Relaxed structures: Pnma GdGaO3(100) on R-3c NdAlO3(10-14)

1 cell of GdGaO3(100) on 1 of NdAlO3(10-14), with [001] along [1-210]; the film is strained by +0.6% and −1.2% in the plane and +0.4% along its normal. The learned potential PET-MAD placed the film on the substrate, for up to three pairs of terminations. DFT then relaxed up to 6 Å on each side of the interface, with the rest of the substrate held and the rest of the film rigid, and the same atoms of each slab alone.

The interface (14 Al, 14 Ga, 14 Gd, 14 Nd and 84 O atoms), relaxed in r2SCAN+rVV10:
140
Lattice="5.3164 0 0 0 7.4902 0 0 0 50.4" pbc="T T F"
O 1.67 3.624 6.611
O 3.642 7.37 6.613
O 0.041 1.733 7.58
Nd 2.65 1.732 7.574
Nd 2.665 5.48 7.574
O 5.276 5.481 7.578
Al 0.21 3.614 7.71
Al 5.105 7.358 7.711
O 3.891 3.571 8.74
O 1.423 7.316 8.744
O 1.191 3.666 9.22
O 4.122 7.412 9.221
Nd 0.009 1.739 10.332
O 2.555 1.747 10.317
Al 2.665 3.62 10.319
O 2.762 5.492 10.317
Nd 5.306 5.484 10.332
Al 2.65 7.365 10.321
O 4.111 3.519 11.531
O 1.205 7.264 11.532
O 1.453 3.739 11.812
O 3.863 7.484 11.811
O 0.251 1.759 13.008
Nd 2.658 1.759 13.008
Al 0 3.631 13.008
Nd 2.658 5.504 13.008
O 5.066 5.504 13.008
Al 0 7.376 13.008
O 3.862 3.468 14.202
O 1.454 7.213 14.202
O 4.113 0.079 14.451
O 1.204 3.824 14.451
Nd 0 1.787 15.645
O 2.408 1.787 15.645
Al 2.658 3.66 15.645
Nd 0 5.532 15.645
O 2.909 5.532 15.645
Al 2.658 7.405 15.645
O 4.113 3.496 16.84
O 1.204 7.241 16.84
O 3.862 0.107 17.089
O 1.454 3.852 17.089
O 0.251 1.816 18.284
Nd 2.658 1.816 18.284
Al 0 3.688 18.284
Nd 2.658 5.561 18.284
O 5.066 5.561 18.284
Al 0 7.433 18.284
O 1.448 7.249 19.483
O 3.917 3.509 19.554
O 4.104 0.142 19.735
O 1.258 3.897 19.661
O 2.373 1.831 20.912
Al 2.623 3.688 20.93
Nd 0.003 5.578 20.887
O 2.929 5.577 20.93
Al 2.652 7.47 20.931
Nd 5.298 1.852 20.976
O 1.197 7.234 22.122
O 1.289 3.94 22.226
O 3.949 3.503 22.303
O 3.857 0.182 22.403
Nd 2.634 5.59 23.438
O 0.326 1.842 23.495
Al 0.006 0.006 23.59
Al 0.025 3.686 23.597
O 4.983 5.59 23.616
Nd 2.683 1.858 23.696
O 1.461 7.156 24.74
O 1.431 4.046 24.791
O 4.192 0.277 25.126
O 4.157 3.416 25.086
Gd 0.034 5.601 25.987
O 2.12 1.848 26.131
Ga 2.609 0.003 26.3
Ga 2.6 3.697 26.309
O 3.107 5.594 26.381
Gd 5.198 1.854 26.547
O 1.026 4.117 27.44
O 1.028 7.081 27.426
O 3.692 0.354 27.92
O 3.695 3.344 27.912
Gd 2.531 5.598 28.694
O 0.495 1.85 28.828
Ga 5.281 3.711 29.047
Ga 5.28 7.481 29.044
O 4.74 5.596 29.209
Gd 2.703 1.851 29.38
O 1.569 4.108 30.164
O 1.567 7.085 30.162
O 4.22 0.403 30.688
O 4.219 3.3 30.689
Gd 0.06 5.597 31.455
O 2.071 1.852 31.638
Ga 2.626 3.724 31.81
Ga 2.625 7.47 31.81
O 3.181 5.597 31.982
Gd 5.192 1.851 32.166
O 1.033 4.147 32.93
O 1.032 7.046 32.934
O 3.69 0.401 33.466
O 3.691 3.301 33.464
Gd 2.534 5.597 34.23
O 0.523 1.851 34.414
Ga 5.285 3.724 34.586
Ga 5.285 7.47 34.586
O 4.729 5.597 34.759
Gd 2.719 1.852 34.941
O 1.562 4.148 35.706
O 1.561 7.044 35.709
O 4.22 0.403 36.24
O 4.219 3.3 36.241
Gd 0.06 5.597 37.007
O 2.071 1.852 37.189
Ga 2.626 3.724 37.362
Ga 2.625 7.47 37.362
O 3.181 5.597 37.534
Gd 5.192 1.851 37.717
O 1.033 4.147 38.481
O 1.032 7.046 38.485
O 3.707 0.388 39.005
O 3.708 3.315 39.004
Gd 2.557 5.597 39.73
O 0.523 1.852 40.009
Ga 5.283 3.747 40.148
Ga 5.283 7.447 40.148
O 4.721 5.596 40.359
Gd 2.778 1.851 40.511
O 1.627 4.104 41.122
O 1.624 7.085 41.125
O 4.205 0.367 41.818
O 4.205 3.337 41.818
Gd 0.003 5.599 42.662
O 2.313 1.852 42.807
Ga 2.505 3.853 42.801
Ga 2.503 7.342 42.803
Gd 0.126 1.853 43.125
O 3.197 5.598 43.18
O 0.877 3.875 43.757
O 0.874 7.321 43.759

The strained slab of Pnma GdGaO3(100) alone (14 Ga, 14 Gd and 42 O atoms), relaxed in r2SCAN+rVV10:
70
Lattice="5.3164 0 0 0 7.4902 0 0 0 32" pbc="T T F"
O 4.353 0.11 6.784
O 4.353 3.564 6.784
O 2.082 1.837 7.411
Gd 5.143 5.582 7.413
O 2.9 5.582 7.711
Ga 2.742 0.084 7.754
Ga 2.742 3.59 7.754
Gd 5.237 1.837 7.911
O 1.057 4.072 8.753
O 1.058 7.092 8.753
O 3.645 0.317 9.427
O 3.646 3.357 9.428
Gd 2.484 5.582 10.06
O 0.497 1.837 10.234
Ga 5.286 3.686 10.438
Ga 5.286 7.478 10.437
O 4.761 5.581 10.535
Gd 2.692 1.837 10.834
O 1.543 4.102 11.573
O 1.543 7.062 11.574
O 4.212 0.388 12.104
O 4.212 3.285 12.105
Gd 0.053 5.582 12.871
O 2.063 1.837 13.053
Ga 2.619 3.709 13.226
Ga 2.618 7.455 13.226
O 3.174 5.582 13.398
Gd 5.184 1.837 13.581
O 1.025 4.132 14.345
O 1.024 7.031 14.349
O 3.682 0.386 14.881
O 3.684 3.287 14.88
Gd 2.527 5.582 15.646
O 0.516 1.837 15.829
Ga 5.277 3.709 16.002
Ga 5.277 7.455 16.002
O 4.722 5.582 16.174
Gd 2.712 1.837 16.357
O 1.554 4.134 17.122
O 1.553 7.029 17.125
O 4.212 0.388 17.655
O 4.212 3.285 17.656
Gd 0.053 5.582 18.422
O 2.063 1.837 18.605
Ga 2.619 3.709 18.777
Ga 2.618 7.455 18.777
O 3.174 5.582 18.949
Gd 5.184 1.837 19.133
O 1.025 4.132 19.897
O 1.024 7.031 19.901
O 3.7 0.373 20.42
O 3.701 3.3 20.419
Gd 2.549 5.582 21.146
O 0.516 1.837 21.424
Ga 5.276 3.732 21.564
Ga 5.275 7.433 21.564
O 4.713 5.582 21.774
Gd 2.771 1.837 21.927
O 1.619 4.089 22.538
O 1.617 7.071 22.541
O 4.198 0.352 23.233
O 4.198 3.322 23.234
Gd 5.312 5.584 24.078
O 2.305 1.837 24.223
Ga 2.498 3.838 24.216
Ga 2.495 7.328 24.218
Gd 0.118 1.838 24.541
O 3.189 5.583 24.596
O 0.869 3.86 25.172
O 0.867 7.306 25.175
